Relaxed structures from a DFT study of these cases:
- a 2-atom W cluster on bare β-Mo2N(001)
- a single W adatom on bare β-Mo2N(001)
- a 3-atom W cluster on bare β-Mo2N(001)
- a 4-atom W cluster on bare β-Mo2N(001)
- a 5-atom W cluster on bare β-Mo2N(001)
- a 6-atom W cluster on bare β-Mo2N(001)

They can include metastable forms and reference structures, such as a clean host or a free molecule. Learned potentials proposed many of the starting structures, and made any amorphous part.

A slab (Mo64N32W), relaxed in PBEsol with the first 48 atoms held:
97
Lattice="12.0144 0 0 0 12.0144 0 0 0 24.9" pbc="T T F"
Mo 3.004 0 2
Mo 9.011 0 2
Mo 0 3.004 2
Mo 6.007 3.004 2
Mo 3.004 6.007 2
Mo 9.011 6.007 2
Mo 0 9.011 2
Mo 6.007 9.011 2
N 4.505 1.502 2.11
N 10.513 1.502 2.11
N 1.502 4.505 2.11
N 7.509 4.505 2.11
N 4.505 7.509 2.11
N 10.513 7.509 2.11
N 1.502 10.513 2.11
N 7.509 10.513 2.11
Mo 0 0 2.221
Mo 6.007 0 2.221
Mo 3.004 3.004 2.221
Mo 9.011 3.004 2.221
Mo 0 6.007 2.221
Mo 6.007 6.007 2.221
Mo 3.004 9.011 2.221
Mo 9.011 9.011 2.221
Mo 1.502 1.502 3.975
Mo 7.509 1.502 3.975
Mo 4.505 4.505 3.975
Mo 10.513 4.505 3.975
Mo 1.502 7.509 3.975
Mo 7.509 7.509 3.975
Mo 4.505 10.513 3.975
Mo 10.513 10.513 3.975
N 3.004 0 4.085
N 9.011 0 4.085
N 0 3.004 4.085
N 6.007 3.004 4.085
N 3.004 6.007 4.085
N 9.011 6.007 4.085
N 0 9.011 4.085
N 6.007 9.011 4.085
Mo 4.505 1.502 4.196
Mo 10.513 1.502 4.196
Mo 1.502 4.505 4.196
Mo 7.509 4.505 4.196
Mo 4.505 7.509 4.196
Mo 10.513 7.509 4.196
Mo 1.502 10.513 4.196
Mo 7.509 10.513 4.196
Mo 6.008 0.017 6.149
N 1.498 1.502 6.056
N 7.51 1.501 6.054
Mo 8.994 3.003 6.148
N 4.497 4.514 6.059
N 10.512 4.502 6.055
N 1.511 7.5 6.059
N 7.51 7.513 6.055
Mo 9.028 9.011 6.148
N 4.509 10.513 6.055
N 10.511 10.514 6.054
Mo -0.001 11.997 6.149
Mo 2.99 3.014 6.161
Mo 0.01 5.994 6.161
Mo 5.997 6.021 6.161
Mo 3.017 9.001 6.16
Mo 3.004 0 6.257
Mo 9.012 0.001 6.279
Mo 0.033 3.037 6.253
Mo 5.988 3.023 6.256
Mo 3.004 6.007 6.275
Mo 9.011 6.007 6.257
Mo 0.02 8.992 6.255
Mo 5.973 8.977 6.253
Mo 1.534 1.52 8.031
Mo 4.486 1.508 7.954
Mo 1.492 4.496 7.956
Mo 4.523 4.488 8.032
Mo 7.503 4.525 7.953
Mo 10.53 4.538 8.03
Mo 1.485 7.527 8.032
Mo 4.515 7.519 7.956
Mo 7.491 7.476 8.03
Mo 10.519 7.49 7.953
Mo 1.521 10.507 7.953
Mo 4.473 10.495 8.031
Mo 7.528 1.482 8.079
Mo 10.516 1.506 8.053
Mo 7.507 10.509 8.054
Mo 10.494 10.533 8.079
N 5.907 0.008 8.256
N 3.005 3.03 8.328
N 9.003 3.104 8.256
N 0.026 6.009 8.328
N 5.981 6.005 8.328
N 9.018 8.91 8.255
N 3.002 8.985 8.328
N 0.1 12.007 8.257
W 9.009 12.013 9.422

A slab (Mo64N32W), relaxed in PBEsol with the first 48 atoms held:
97
Lattice="12.0144 0 0 0 12.0144 0 0 0 24.9" pbc="T T F"
Mo 3.004 0 2
Mo 9.011 0 2
Mo 0 3.004 2
Mo 6.007 3.004 2
Mo 3.004 6.007 2
Mo 9.011 6.007 2
Mo 0 9.011 2
Mo 6.007 9.011 2
N 4.505 1.502 2.11
N 10.513 1.502 2.11
N 1.502 4.505 2.11
N 7.509 4.505 2.11
N 4.505 7.509 2.11
N 10.513 7.509 2.11
N 1.502 10.513 2.11
N 7.509 10.513 2.11
Mo 0 0 2.221
Mo 6.007 0 2.221
Mo 3.004 3.004 2.221
Mo 9.011 3.004 2.221
Mo 0 6.007 2.221
Mo 6.007 6.007 2.221
Mo 3.004 9.011 2.221
Mo 9.011 9.011 2.221
Mo 1.502 1.502 3.975
Mo 7.509 1.502 3.975
Mo 4.505 4.505 3.975
Mo 10.513 4.505 3.975
Mo 1.502 7.509 3.975
Mo 7.509 7.509 3.975
Mo 4.505 10.513 3.975
Mo 10.513 10.513 3.975
N 3.004 0 4.085
N 9.011 0 4.085
N 0 3.004 4.085
N 6.007 3.004 4.085
N 3.004 6.007 4.085
N 9.011 6.007 4.085
N 0 9.011 4.085
N 6.007 9.011 4.085
Mo 4.505 1.502 4.196
Mo 10.513 1.502 4.196
Mo 1.502 4.505 4.196
Mo 7.509 4.505 4.196
Mo 4.505 7.509 4.196
Mo 10.513 7.509 4.196
Mo 1.502 10.513 4.196
Mo 7.509 10.513 4.196
Mo 6.019 0.008 6.148
N 1.505 1.502 6.054
N 7.504 1.507 6.054
Mo 3.011 3.016 6.148
Mo 9.003 2.991 6.147
N 4.511 4.5 6.054
N 10.509 4.505 6.054
Mo 5.995 6 6.147
N 1.492 7.518 6.059
N 7.508 7.506 6.054
N 4.506 10.516 6.054
N 10.522 10.503 6.059
Mo 12.005 6.012 6.16
Mo 2.999 9.02 6.16
Mo 9.015 9.002 6.16
Mo 0.009 12.01 6.16
Mo 0 3.004 6.261
Mo 6.007 3.004 6.29
Mo 2.982 6.029 6.258
Mo 9.036 6.033 6.255
Mo 0 9.011 6.275
Mo 6.007 9.011 6.261
Mo 2.978 11.989 6.255
Mo 9.032 11.993 6.258
Mo 10.532 1.496 7.949
Mo 1.483 4.511 7.949
Mo 4.5 7.528 7.949
Mo 10.507 7.504 7.943
Mo 1.507 10.518 7.943
Mo 7.514 10.494 7.949
Mo 1.468 1.482 8.027
Mo 7.522 4.519 8.049
Mo 10.546 4.525 8.027
Mo 1.518 7.493 8.029
Mo 7.529 7.543 8.027
Mo 4.486 10.479 8.027
Mo 10.497 10.528 8.029
Mo 4.492 1.488 8.05
Mo 7.505 1.506 8.073
Mo 4.509 4.501 8.073
N 2.9 3.011 8.256
N 9.115 2.996 8.255
N 0.002 6.033 8.327
N 6 6.111 8.254
N 2.978 9.009 8.327
N 9.037 9.013 8.327
N 6.014 11.911 8.255
N 12.013 11.989 8.327
W 6.008 3.004 9.383

A slab (Mo64N32W), relaxed in PBEsol with the first 48 atoms held:
97
Lattice="12.0144 0 0 0 12.0144 0 0 0 24.9" pbc="T T F"
Mo 3.004 0 2
Mo 9.011 0 2
Mo 0 3.004 2
Mo 6.007 3.004 2
Mo 3.004 6.007 2
Mo 9.011 6.007 2
Mo 0 9.011 2
Mo 6.007 9.011 2
N 4.505 1.502 2.11
N 10.513 1.502 2.11
N 1.502 4.505 2.11
N 7.509 4.505 2.11
N 4.505 7.509 2.11
N 10.513 7.509 2.11
N 1.502 10.513 2.11
N 7.509 10.513 2.11
Mo 0 0 2.221
Mo 6.007 0 2.221
Mo 3.004 3.004 2.221
Mo 9.011 3.004 2.221
Mo 0 6.007 2.221
Mo 6.007 6.007 2.221
Mo 3.004 9.011 2.221
Mo 9.011 9.011 2.221
Mo 1.502 1.502 3.975
Mo 7.509 1.502 3.975
Mo 4.505 4.505 3.975
Mo 10.513 4.505 3.975
Mo 1.502 7.509 3.975
Mo 7.509 7.509 3.975
Mo 4.505 10.513 3.975
Mo 10.513 10.513 3.975
N 3.004 0 4.085
N 9.011 0 4.085
N 0 3.004 4.085
N 6.007 3.004 4.085
N 3.004 6.007 4.085
N 9.011 6.007 4.085
N 0 9.011 4.085
N 6.007 9.011 4.085
Mo 4.505 1.502 4.196
Mo 10.513 1.502 4.196
Mo 1.502 4.505 4.196
Mo 7.509 4.505 4.196
Mo 4.505 7.509 4.196
Mo 10.513 7.509 4.196
Mo 1.502 10.513 4.196
Mo 7.509 10.513 4.196
N 4.507 4.517 6.05
N 10.512 10.514 6.049
Mo 6.004 -0.001 6.145
N 1.501 1.503 6.051
N 7.499 1.507 6.088
N 10.476 4.48 6.079
Mo 0.015 6.016 6.13
Mo 5.992 6.039 6.124
N 1.505 7.512 6.057
N 7.513 7.513 6.053
N 4.507 10.509 6.056
Mo 0.051 11.954 6.089
Mo 2.999 3.001 6.158
Mo 3.017 9.01 6.154
Mo 9.01 9.012 6.156
Mo 3.003 0.001 6.265
Mo 0.009 3.045 6.262
Mo 5.976 3.002 6.264
Mo 8.972 3.019 6.271
Mo 3.012 6.018 6.263
Mo 9.031 6.007 6.272
Mo 0.016 9.021 6.261
Mo 6.015 9.013 6.271
Mo 8.966 12.002 6.273
Mo 4.471 1.487 7.927
Mo 10.553 1.455 7.927
Mo 1.503 4.519 7.93
Mo 4.504 7.507 7.941
Mo 10.516 7.533 7.927
Mo 1.512 10.51 7.942
Mo 7.515 10.501 7.941
Mo 1.489 1.508 8.021
Mo 7.429 4.434 8.008
Mo 4.467 4.519 8.019
Mo 1.53 7.537 8.031
Mo 7.514 7.491 8.023
Mo 4.494 10.507 8.029
Mo 10.521 10.511 8.02
Mo 7.419 1.488 8.113
Mo 10.621 4.631 8.082
N 2.992 3.003 8.312
N 5.983 6.02 8.289
N 0.064 6.096 8.324
N 3.019 9.015 8.325
N 9.01 9.01 8.318
N 0.046 11.964 8.279
N 5.982 11.985 8.301
N 7.593 3.032 9.397
W 9.484 2.925 9.524

A slab (Mo64N32W, net moment 0.2 μB), relaxed in r2SCAN+rVV10 with the first 48 atoms held:
97
Lattice="12.0144 0 0 0 12.0144 0 0 0 24.9" pbc="T T F"
Mo 3.004 0 2
Mo 9.011 0 2
Mo 0 3.004 2
Mo 6.007 3.004 2
Mo 3.004 6.007 2
Mo 9.011 6.007 2
Mo 0 9.011 2
Mo 6.007 9.011 2
N 4.505 1.502 2.11
N 10.513 1.502 2.11
N 1.502 4.505 2.11
N 7.509 4.505 2.11
N 4.505 7.509 2.11
N 10.513 7.509 2.11
N 1.502 10.513 2.11
N 7.509 10.513 2.11
Mo 0 0 2.221
Mo 6.007 0 2.221
Mo 3.004 3.004 2.221
Mo 9.011 3.004 2.221
Mo 0 6.007 2.221
Mo 6.007 6.007 2.221
Mo 3.004 9.011 2.221
Mo 9.011 9.011 2.221
Mo 1.502 1.502 3.975
Mo 7.509 1.502 3.975
Mo 4.505 4.505 3.975
Mo 10.513 4.505 3.975
Mo 1.502 7.509 3.975
Mo 7.509 7.509 3.975
Mo 4.505 10.513 3.975
Mo 10.513 10.513 3.975
N 3.004 0 4.085
N 9.011 0 4.085
N 0 3.004 4.085
N 6.007 3.004 4.085
N 3.004 6.007 4.085
N 9.011 6.007 4.085
N 0 9.011 4.085
N 6.007 9.011 4.085
Mo 4.505 1.502 4.196
Mo 10.513 1.502 4.196
Mo 1.502 4.505 4.196
Mo 7.509 4.505 4.196
Mo 4.505 7.509 4.196
Mo 10.513 7.509 4.196
Mo 1.502 10.513 4.196
Mo 7.509 10.513 4.196
N 1.505 1.503 6.068
N 7.504 1.504 6.067
N 4.508 4.5 6.067
N 10.505 4.501 6.068
N 1.49 7.518 6.076
N 7.505 7.502 6.068
N 4.506 10.516 6.068
N 10.521 10.501 6.076
Mo 6.023 0.008 6.154
Mo 3.012 3.019 6.154
Mo 9.002 2.986 6.155
Mo 5.99 5.999 6.154
Mo 12.002 6.011 6.181
Mo 3.001 9.022 6.181
Mo 9.014 8.998 6.181
Mo 0.011 12.012 6.181
Mo 6.005 3.001 6.316
Mo 12.012 3.002 6.291
Mo 2.979 6.028 6.289
Mo 9.046 6.042 6.283
Mo 6.006 9.009 6.291
Mo 12.013 9.009 6.309
Mo 2.967 11.978 6.283
Mo 9.032 11.989 6.289
Mo 10.53 1.501 7.969
Mo 1.483 4.505 7.969
Mo 4.505 7.526 7.969
Mo 10.506 7.503 7.965
Mo 1.506 10.517 7.963
Mo 7.508 10.494 7.969
Mo 1.462 1.47 8.056
Mo 4.499 1.495 8.076
Mo 7.49 1.523 8.106
Mo 4.526 4.485 8.106
Mo 7.514 4.511 8.075
Mo 10.552 4.536 8.056
Mo 1.525 7.485 8.06
Mo 7.539 7.548 8.056
Mo 4.474 10.473 8.056
Mo 10.488 10.536 8.06
N 2.898 3.008 8.274
N 9.116 2.999 8.275
N 6.002 6.112 8.275
N 6.011 11.909 8.274
N 0.005 6.037 8.377
N 2.973 9.005 8.377
N 9.041 9.016 8.377
N 12.008 11.983 8.377
W 6.006 3.002 9.454

A slab (Mo64N32W), relaxed in RPBE with the first 48 atoms held:
97
Lattice="12.0144 0 0 0 12.0144 0 0 0 24.9" pbc="T T F"
Mo 3.004 0 2
Mo 9.011 0 2
Mo 0 3.004 2
Mo 6.007 3.004 2
Mo 3.004 6.007 2
Mo 9.011 6.007 2
Mo 0 9.011 2
Mo 6.007 9.011 2
N 4.505 1.502 2.11
N 10.513 1.502 2.11
N 1.502 4.505 2.11
N 7.509 4.505 2.11
N 4.505 7.509 2.11
N 10.513 7.509 2.11
N 1.502 10.513 2.11
N 7.509 10.513 2.11
Mo 0 0 2.221
Mo 6.007 0 2.221
Mo 3.004 3.004 2.221
Mo 9.011 3.004 2.221
Mo 0 6.007 2.221
Mo 6.007 6.007 2.221
Mo 3.004 9.011 2.221
Mo 9.011 9.011 2.221
Mo 1.502 1.502 3.975
Mo 7.509 1.502 3.975
Mo 4.505 4.505 3.975
Mo 10.513 4.505 3.975
Mo 1.502 7.509 3.975
Mo 7.509 7.509 3.975
Mo 4.505 10.513 3.975
Mo 10.513 10.513 3.975
N 3.004 0 4.085
N 9.011 0 4.085
N 0 3.004 4.085
N 6.007 3.004 4.085
N 3.004 6.007 4.085
N 9.011 6.007 4.085
N 0 9.011 4.085
N 6.007 9.011 4.085
Mo 4.505 1.502 4.196
Mo 10.513 1.502 4.196
Mo 1.502 4.505 4.196
Mo 7.509 4.505 4.196
Mo 4.505 7.509 4.196
Mo 10.513 7.509 4.196
Mo 1.502 10.513 4.196
Mo 7.509 10.513 4.196
N 1.506 1.504 6.121
N 7.506 1.504 6.12
N 4.508 4.503 6.121
N 10.508 4.503 6.121
N 1.493 7.518 6.125
N 7.506 7.504 6.121
N 4.508 10.517 6.121
N 10.521 10.504 6.125
Mo 6.021 0.01 6.245
Mo 3.014 3.018 6.245
Mo 9 2.99 6.245
Mo 5.993 5.997 6.245
Mo 12.002 6.013 6.246
Mo 2.998 9.023 6.246
Mo 9.016 8.998 6.246
Mo 0.013 12.009 6.246
Mo 0 3.004 6.346
Mo 6.007 3.004 6.343
Mo 2.983 6.027 6.346
Mo 9.037 6.033 6.332
Mo 6.007 9.011 6.346
Mo 2.978 11.989 6.332
Mo 9.031 11.994 6.346
Mo 0 9.011 6.359
Mo 1.472 1.478 8.131
Mo 10.529 1.493 8.068
Mo 1.485 4.514 8.068
Mo 10.542 4.529 8.131
Mo 1.52 7.491 8.132
Mo 4.497 7.526 8.068
Mo 7.532 7.538 8.131
Mo 10.502 7.498 8.06
Mo 1.513 10.523 8.06
Mo 4.482 10.483 8.131
Mo 7.518 10.496 8.068
Mo 10.495 10.531 8.132
Mo 4.525 1.521 8.191
Mo 7.469 1.542 8.195
Mo 4.546 4.465 8.195
Mo 7.49 4.486 8.191
N 2.898 3.014 8.41
N 9.117 2.993 8.411
N 5.997 6.113 8.411
N 6.018 11.909 8.41
N 0 6.035 8.484
N 2.975 9.011 8.484
N 9.039 9.011 8.484
N 0 11.986 8.484
W 6.008 3.003 9.674

A slab (Mo64N32W2), relaxed in PBEsol with the first 48 atoms held:
98
Lattice="12.0144 0 0 0 12.0144 0 0 0 24.9" pbc="T T F"
Mo 3.004 0 2
Mo 9.011 0 2
Mo 0 3.004 2
Mo 6.007 3.004 2
Mo 3.004 6.007 2
Mo 9.011 6.007 2
Mo 0 9.011 2
Mo 6.007 9.011 2
N 4.505 1.502 2.11
N 10.513 1.502 2.11
N 1.502 4.505 2.11
N 7.509 4.505 2.11
N 4.505 7.509 2.11
N 10.513 7.509 2.11
N 1.502 10.513 2.11
N 7.509 10.513 2.11
Mo 0 0 2.221
Mo 6.007 0 2.221
Mo 3.004 3.004 2.221
Mo 9.011 3.004 2.221
Mo 0 6.007 2.221
Mo 6.007 6.007 2.221
Mo 3.004 9.011 2.221
Mo 9.011 9.011 2.221
Mo 1.502 1.502 3.975
Mo 7.509 1.502 3.975
Mo 4.505 4.505 3.975
Mo 10.513 4.505 3.975
Mo 1.502 7.509 3.975
Mo 7.509 7.509 3.975
Mo 4.505 10.513 3.975
Mo 10.513 10.513 3.975
N 3.004 0 4.085
N 9.011 0 4.085
N 0 3.004 4.085
N 6.007 3.004 4.085
N 3.004 6.007 4.085
N 9.011 6.007 4.085
N 0 9.011 4.085
N 6.007 9.011 4.085
Mo 4.505 1.502 4.196
Mo 10.513 1.502 4.196
Mo 1.502 4.505 4.196
Mo 7.509 4.505 4.196
Mo 4.505 7.509 4.196
Mo 10.513 7.509 4.196
Mo 1.502 10.513 4.196
Mo 7.509 10.513 4.196
N 7.503 7.51 6.045
N 10.511 10.513 6.028
N 1.496 1.501 6.057
N 7.486 1.498 6.086
Mo 9.015 3.003 6.107
N 4.491 4.513 6.06
N 10.515 4.508 6.051
N 1.508 7.509 6.061
Mo 9.063 8.979 6.085
N 4.503 10.508 6.062
Mo 6.024 11.979 6.126
Mo 9.013 0.025 6.249
Mo 0.025 3.038 6.25
Mo 2.983 3.02 6.166
Mo 0.007 6.006 6.155
Mo 5.992 6.015 6.159
Mo 3.021 9.014 6.174
Mo 5.951 8.962 6.245
Mo 12.004 11.992 6.154
Mo 5.995 3.019 6.261
Mo 2.998 6.01 6.275
Mo 9.013 6.019 6.255
Mo 0.011 9.002 6.26
Mo 2.978 12.001 6.264
Mo 7.49 4.515 7.933
Mo 10.51 7.493 7.948
Mo 1.515 1.517 8.031
Mo 4.468 1.547 7.957
Mo 10.485 1.506 8.032
Mo 1.482 4.508 7.953
Mo 4.512 4.495 8.032
Mo 10.521 4.55 8.025
Mo 1.471 7.518 8.033
Mo 4.503 7.512 7.956
Mo 7.475 7.505 8.017
Mo 1.495 10.52 7.965
Mo 7.602 1.612 8.126
Mo 4.438 10.454 8.052
Mo 7.547 10.476 8.078
Mo 10.403 10.529 8.072
N 5.837 0.058 8.192
N 9.018 8.924 8.235
N 2.963 3.051 8.334
N 9.028 3.123 8.254
N 0.009 6.015 8.329
N 5.986 6.012 8.32
N 2.965 8.97 8.349
N 0.049 12.002 8.271
W 9.234 0.073 9.751
W 6.856 11.914 9.942

A slab (Mo64N32W2, net moment 0.7 μB), relaxed in PBEsol with the first 48 atoms held:
98
Lattice="12.0144 0 0 0 12.0144 0 0 0 24.9" pbc="T T F"
Mo 3.004 0 2
Mo 9.011 0 2
Mo 0 3.004 2
Mo 6.007 3.004 2
Mo 3.004 6.007 2
Mo 9.011 6.007 2
Mo 0 9.011 2
Mo 6.007 9.011 2
N 4.505 1.502 2.11
N 10.513 1.502 2.11
N 1.502 4.505 2.11
N 7.509 4.505 2.11
N 4.505 7.509 2.11
N 10.513 7.509 2.11
N 1.502 10.513 2.11
N 7.509 10.513 2.11
Mo 0 0 2.221
Mo 6.007 0 2.221
Mo 3.004 3.004 2.221
Mo 9.011 3.004 2.221
Mo 0 6.007 2.221
Mo 6.007 6.007 2.221
Mo 3.004 9.011 2.221
Mo 9.011 9.011 2.221
Mo 1.502 1.502 3.975
Mo 7.509 1.502 3.975
Mo 4.505 4.505 3.975
Mo 10.513 4.505 3.975
Mo 1.502 7.509 3.975
Mo 7.509 7.509 3.975
Mo 4.505 10.513 3.975
Mo 10.513 10.513 3.975
N 3.004 0 4.085
N 9.011 0 4.085
N 0 3.004 4.085
N 6.007 3.004 4.085
N 3.004 6.007 4.085
N 9.011 6.007 4.085
N 0 9.011 4.085
N 6.007 9.011 4.085
Mo 4.505 1.502 4.196
Mo 10.513 1.502 4.196
Mo 1.502 4.505 4.196
Mo 7.509 4.505 4.196
Mo 4.505 7.509 4.196
Mo 10.513 7.509 4.196
Mo 1.502 10.513 4.196
Mo 7.509 10.513 4.196
N 4.497 4.502 6.04
N 1.502 7.51 6.045
N 7.51 7.501 6.047
N 1.516 1.482 6.053
N 7.525 1.512 6.079
N 10.504 4.506 6.083
Mo 12.006 6.001 6.123
Mo 5.95 6.085 6.078
Mo 2.996 9.022 6.14
N 4.508 10.527 6.056
N 10.512 10.502 6.053
Mo 0.04 11.969 6.145
Mo 6.023 0.021 6.172
Mo 0.019 2.956 6.248
Mo 3.005 2.993 6.156
Mo 9.009 3.031 6.172
Mo 2.993 6.011 6.244
Mo 0.018 9.013 6.249
Mo 8.984 9.007 6.156
Mo 3.021 0.003 6.271
Mo 5.966 2.963 6.252
Mo 9.021 6.003 6.305
Mo 5.996 9.05 6.258
Mo 8.995 11.981 6.263
Mo 10.635 1.384 7.932
Mo 1.494 4.488 7.936
Mo 4.461 7.54 7.935
Mo 1.52 10.482 7.942
Mo 1.504 1.508 8.023
Mo 4.53 1.517 7.95
Mo 4.428 4.5 8.008
Mo 7.253 4.59 8.048
Mo 1.544 7.518 8.015
Mo 10.54 7.502 8.033
Mo 4.528 10.509 8.026
Mo 7.514 10.541 7.965
Mo 10.532 10.499 8.023
Mo 7.459 1.468 8.081
Mo 10.622 4.481 8.129
Mo 7.526 7.518 8.059
N 9.228 2.758 8.229
N 5.849 6.093 8.249
N 2.997 2.98 8.318
N 0.115 6.025 8.254
N 3.013 9.035 8.327
N 8.997 9.086 8.278
N 0.087 11.928 8.337
N 5.976 12.002 8.356
W 9.1 5.96 9.472
W 8.47 3.592 9.825

A slab (Mo64N32W2, net moment 1 μB), relaxed in PBEsol with the first 48 atoms held:
98
Lattice="12.0144 0 0 0 12.0144 0 0 0 24.9" pbc="T T F"
Mo 3.004 0 2
Mo 9.011 0 2
Mo 0 3.004 2
Mo 6.007 3.004 2
Mo 3.004 6.007 2
Mo 9.011 6.007 2
Mo 0 9.011 2
Mo 6.007 9.011 2
N 4.505 1.502 2.11
N 10.513 1.502 2.11
N 1.502 4.505 2.11
N 7.509 4.505 2.11
N 4.505 7.509 2.11
N 10.513 7.509 2.11
N 1.502 10.513 2.11
N 7.509 10.513 2.11
Mo 0 0 2.221
Mo 6.007 0 2.221
Mo 3.004 3.004 2.221
Mo 9.011 3.004 2.221
Mo 0 6.007 2.221
Mo 6.007 6.007 2.221
Mo 3.004 9.011 2.221
Mo 9.011 9.011 2.221
Mo 1.502 1.502 3.975
Mo 7.509 1.502 3.975
Mo 4.505 4.505 3.975
Mo 10.513 4.505 3.975
Mo 1.502 7.509 3.975
Mo 7.509 7.509 3.975
Mo 4.505 10.513 3.975
Mo 10.513 10.513 3.975
N 3.004 0 4.085
N 9.011 0 4.085
N 0 3.004 4.085
N 6.007 3.004 4.085
N 3.004 6.007 4.085
N 9.011 6.007 4.085
N 0 9.011 4.085
N 6.007 9.011 4.085
Mo 4.505 1.502 4.196
Mo 10.513 1.502 4.196
Mo 1.502 4.505 4.196
Mo 7.509 4.505 4.196
Mo 4.505 7.509 4.196
Mo 10.513 7.509 4.196
Mo 1.502 10.513 4.196
Mo 7.509 10.513 4.196
N 7.513 1.5 6.05
N 10.51 4.491 6.044
N 10.516 10.525 6.044
Mo 6.016 0.005 6.138
Mo 11.991 0.021 6.117
N 1.499 1.503 6.05
Mo 2.995 2.997 6.138
Mo 9.036 2.981 6.118
N 4.542 4.518 6.07
Mo 12.007 6.008 6.144
N 1.483 7.514 6.074
N 7.529 7.503 6.074
Mo 9.02 9.01 6.144
N 4.47 10.499 6.07
Mo 2.937 5.939 6.237
Mo 6.113 5.922 6.152
Mo 2.899 9.095 6.151
Mo 6.075 9.078 6.236
Mo 3.019 0 6.268
Mo 9.021 0.013 6.269
Mo 5.993 3.002 6.267
Mo 12.005 2.989 6.269
Mo 9.034 6.006 6.262
Mo 11.992 9.01 6.262
Mo 4.506 7.508 7.775
Mo 4.506 1.5 7.936
Mo 1.494 4.489 7.941
Mo 10.514 7.509 7.919
Mo 7.519 10.528 7.941
Mo 1.486 1.46 8.019
Mo 7.527 1.541 8.019
Mo 10.513 1.502 7.951
Mo 10.535 4.481 8.015
Mo 7.53 4.59 8.033
Mo 1.482 10.428 8.033
Mo 10.492 10.536 8.015
Mo 4.407 4.431 8.076
Mo 1.462 7.493 8.092
Mo 7.55 7.524 8.092
Mo 4.605 10.585 8.076
N 6.06 0.066 8.323
N 2.953 2.936 8.323
N 9.023 3.012 8.292
N 12.002 5.989 8.301
N 9.025 9.028 8.301
N 12.003 12.005 8.292
N 7.313 6.004 9.399
N 1.7 9.014 9.399
W 5.439 6.223 9.587
W 3.573 8.794 9.587

A slab (Mo64N32W2, net moment 1.2 μB), relaxed in r2SCAN+rVV10 with the first 48 atoms held:
98
Lattice="12.0144 0 0 0 12.0144 0 0 0 24.9" pbc="T T F"
Mo 3.004 0 2
Mo 9.011 0 2
Mo 0 3.004 2
Mo 6.007 3.004 2
Mo 3.004 6.007 2
Mo 9.011 6.007 2
Mo 0 9.011 2
Mo 6.007 9.011 2
N 4.505 1.502 2.11
N 10.513 1.502 2.11
N 1.502 4.505 2.11
N 7.509 4.505 2.11
N 4.505 7.509 2.11
N 10.513 7.509 2.11
N 1.502 10.513 2.11
N 7.509 10.513 2.11
Mo 0 0 2.221
Mo 6.007 0 2.221
Mo 3.004 3.004 2.221
Mo 9.011 3.004 2.221
Mo 0 6.007 2.221
Mo 6.007 6.007 2.221
Mo 3.004 9.011 2.221
Mo 9.011 9.011 2.221
Mo 1.502 1.502 3.975
Mo 7.509 1.502 3.975
Mo 4.505 4.505 3.975
Mo 10.513 4.505 3.975
Mo 1.502 7.509 3.975
Mo 7.509 7.509 3.975
Mo 4.505 10.513 3.975
Mo 10.513 10.513 3.975
N 3.004 0 4.085
N 9.011 0 4.085
N 0 3.004 4.085
N 6.007 3.004 4.085
N 3.004 6.007 4.085
N 9.011 6.007 4.085
N 0 9.011 4.085
N 6.007 9.011 4.085
Mo 4.505 1.502 4.196
Mo 10.513 1.502 4.196
Mo 1.502 4.505 4.196
Mo 7.509 4.505 4.196
Mo 4.505 7.509 4.196
Mo 10.513 7.509 4.196
Mo 1.502 10.513 4.196
Mo 7.509 10.513 4.196
N 1.52 1.481 6.069
N 7.526 1.512 6.096
N 4.5 4.502 6.052
N 10.504 4.505 6.098
Mo 12.002 6.001 6.124
Mo 5.951 6.083 6.074
N 1.498 7.508 6.055
N 7.509 7.499 6.064
N 4.505 10.524 6.071
N 10.51 10.499 6.069
Mo 6.021 0.023 6.189
Mo 3.012 2.994 6.178
Mo 9.004 3.044 6.175
Mo 2.99 9.019 6.161
Mo 8.976 9.004 6.174
Mo 0.042 11.966 6.164
Mo 3.019 -0.001 6.306
Mo 0.02 2.953 6.279
Mo 5.959 2.954 6.282
Mo 2.999 6.015 6.271
Mo 9.023 6.007 6.34
Mo 0.03 9.026 6.277
Mo 5.992 9.049 6.288
Mo 8.992 11.977 6.295
Mo 10.627 1.385 7.947
Mo 4.53 1.516 7.969
Mo 1.488 4.492 7.953
Mo 4.42 4.489 8.037
Mo 1.562 7.525 8.042
Mo 4.467 7.531 7.954
Mo 1.518 10.482 7.965
Mo 7.523 10.543 7.985
Mo 1.487 1.514 8.052
Mo 7.445 1.462 8.117
Mo 7.261 4.582 8.097
Mo 7.555 7.531 8.093
Mo 10.54 7.485 8.066
Mo 4.54 10.505 8.055
Mo 10.533 10.499 8.053
N 9.214 2.762 8.249
Mo 10.603 4.477 8.168
N 0.115 6.03 8.263
N 5.86 6.089 8.258
N 9.005 9.086 8.322
N 2.99 2.974 8.365
N 3.023 9.04 8.376
N 0.084 11.927 8.387
N 5.974 11.997 8.407
W 9.092 5.93 9.536
W 8.456 3.565 9.879
